Relaxed surfaces of LiMg3Pb2 (Pn-3m)

Miller indices refer to the conventional cell with roughly a = 6.8 Å. A slab's termination, or an adsorbate's site, needn't be the most stable one. Unless it was free, the lattice is the bulk crystal's, which may come from another functional.

A (211) slab (8 Li, 24 Mg and 16 Pb atoms), relaxed in r2SCAN with the first 18 atoms held:
48
Lattice="9.6177 0 0 0 11.7792 0 0 0 25.5255" pbc="T T F"
Mg 0 0 11.375
Li 4.809 0 11.375
Pb 0 2.945 11.375
Pb 4.809 2.945 11.375
Mg 0 5.89 11.375
Li 4.809 5.89 11.375
Mg 2.404 3.926 12.763
Mg 7.213 3.926 12.763
Pb 2.404 6.871 12.763
Pb 7.213 6.871 12.763
Mg 2.404 9.816 12.763
Mg 7.213 9.816 12.763
Li 0 1.963 14.151
Mg 4.809 1.963 14.151
Li 0 7.853 14.151
Mg 4.809 7.853 14.151
Pb 0 10.798 14.151
Pb 4.809 10.798 14.151
Pb 4.812 3.29 8.168
Pb 9.613 6.457 8.317
Pb 4.811 6.871 8.341
Mg 4.809 0.172 8.571
Li 9.614 3.665 8.59
Li 9.616 9.585 8.557
Mg 2.572 4.947 9.434
Mg 7.047 4.94 9.463
Pb 2.424 10.696 9.847
Pb 7.194 10.694 9.846
Mg 2.146 7.809 9.862
Mg 7.466 7.807 9.859
Mg 2.459 1.825 10.065
Mg 7.158 1.818 10.077
Mg 4.807 8.881 10.807
Mg 9.616 4.862 14.718
Mg 2.349 0.145 15.449
Mg 7.268 0.138 15.461
Pb 2.385 3.049 15.68
Pb 7.232 3.046 15.679
Mg 2.657 5.936 15.667
Mg 6.955 5.934 15.664
Mg 2.238 8.802 16.063
Mg 7.381 8.796 16.091
Li 4.805 10.078 16.936
Mg 0 1.791 16.955
Li 4.808 4.157 16.968
Pb 0.002 6.871 17.184
Pb 4.804 7.285 17.208
Pb 0.003 10.453 17.357

A (210) slab (8 Li, 24 Mg and 16 Pb atoms), relaxed in r2SCAN with the first 14 atoms held:
48
Lattice="6.8007 0 0 0 15.2069 0 0 0 26.5855" pbc="T T F"
Pb 5.101 5.322 11.772
Pb 1.7 12.926 11.772
Mg 0 0 12.532
Mg 3.4 0 12.532
Mg 0 7.603 12.532
Li 3.4 7.603 12.532
Pb 1.7 2.281 13.293
Pb 5.101 9.884 13.293
Mg 0 4.562 14.053
Mg 3.4 4.562 14.053
Li 0 12.165 14.053
Mg 3.4 12.165 14.053
Pb 1.7 6.843 14.813
Pb 5.101 14.447 14.813
Li 2.19 10.556 8.161
Pb 1.774 3.512 8.361
Mg 5.184 3.341 8.521
Pb 5.161 11.069 8.494
Pb 3.19 13.594 8.958
Mg 0.002 13.401 9.25
Mg 0.153 5.758 9.537
Mg 3.26 5.826 9.502
Mg 1.54 0.877 9.69
Pb 1.599 8.305 9.885
Mg 5.081 8.334 9.92
Pb 5.196 0.737 9.999
Mg 0.038 10.604 11.015
Mg 3.327 3.073 11.05
Mg 3.313 10.542 11.054
Li 0.066 3.139 11.157
Li 5.026 12.882 11.643
Li 3.181 1.219 15.467
Mg 6.709 1.536 15.517
Mg 0.034 9.115 15.698
Mg 3.556 9.205 15.683
Pb 1.798 11.428 16.429
Pb 5.026 3.827 16.57
Mg 1.864 3.615 16.697
Mg 0.387 13.891 16.702
Mg 3.644 6.416 16.994
Li 6.724 6.292 17.105
Mg 3.586 13.694 17.269
Mg 5.879 11.359 17.86
Mg 4.683 1.316 18.111
Pb 5.254 8.513 18.137
Pb 1.495 0.935 18.241
Li 2.841 9.924 18.561
Pb 5.881 14.19 19.468

A (110) slab (6 Li, 18 Mg and 12 Pb atoms), relaxed in r2SCAN:
36
Lattice="6.8007 0 0 0 9.6177 0 0 0 28.8465" pbc="T T F"
Pb 3.535 0.269 7.536
Mg 6.435 0.27 8.453
Pb 4.885 2.665 9.333
Pb 4.886 7.489 9.327
Li 6.535 5.079 9.378
Mg 1.864 2.025 9.527
Mg 1.863 8.127 9.523
Mg 3.263 5.078 9.562
Li 4.229 0.266 10.837
Pb 1.357 5.072 11.817
Mg 6.5 2.565 11.949
Mg 6.499 7.581 11.946
Pb 1.539 0.264 12.023
Mg 3.208 2.799 12.178
Mg 3.207 7.348 12.176
Mg 3.313 0.264 14.423
Li 6.634 0.264 14.423
Pb 4.973 2.679 14.423
Li 3.216 5.074 14.423
Mg 6.594 5.073 14.423
Pb 4.973 7.468 14.423
Mg 3.208 2.799 16.668
Mg 3.207 7.348 16.67
Pb 1.539 0.264 16.823
Mg 6.5 2.565 16.898
Mg 6.499 7.581 16.9
Pb 1.357 5.072 17.03
Li 4.229 0.266 18.009
Mg 1.864 2.025 19.319
Mg 3.263 5.078 19.284
Mg 1.863 8.127 19.323
Pb 4.885 2.665 19.513
Li 6.535 5.079 19.468
Pb 4.886 7.489 19.52
Mg 6.435 0.27 20.394
Pb 3.535 0.269 21.311
